Relaxed crystal structures

CuB2AsS2 (I-4m2), relaxed in r2SCAN:
{"group": "I-4m2", "cell": {"a": 3.316, "c": 15.391}, "sites": [["Cu", "2a", 0, 0, 0], ["S", "4f", 0, 0.5, 0.0991], ["B", "4e", 0, 0, 0.3285], ["As", "2d", 0, 0.5, 0.75]]}

CuBS2 (Pna21), relaxed in r2SCAN:
{"group": "Pna2_1", "cell": {"a": 5.753, "b": 6.961, "c": 5.634}, "sites": [["B", "4a", 0.0629, 0.1261, 0], ["Cu", "4a", 0.4148, 0.1259, 0.5092], ["S", "4a", 0.3898, 0.1476, 0.9041], ["S", "4a", 0.0556, 0.1014, 0.3495]]}
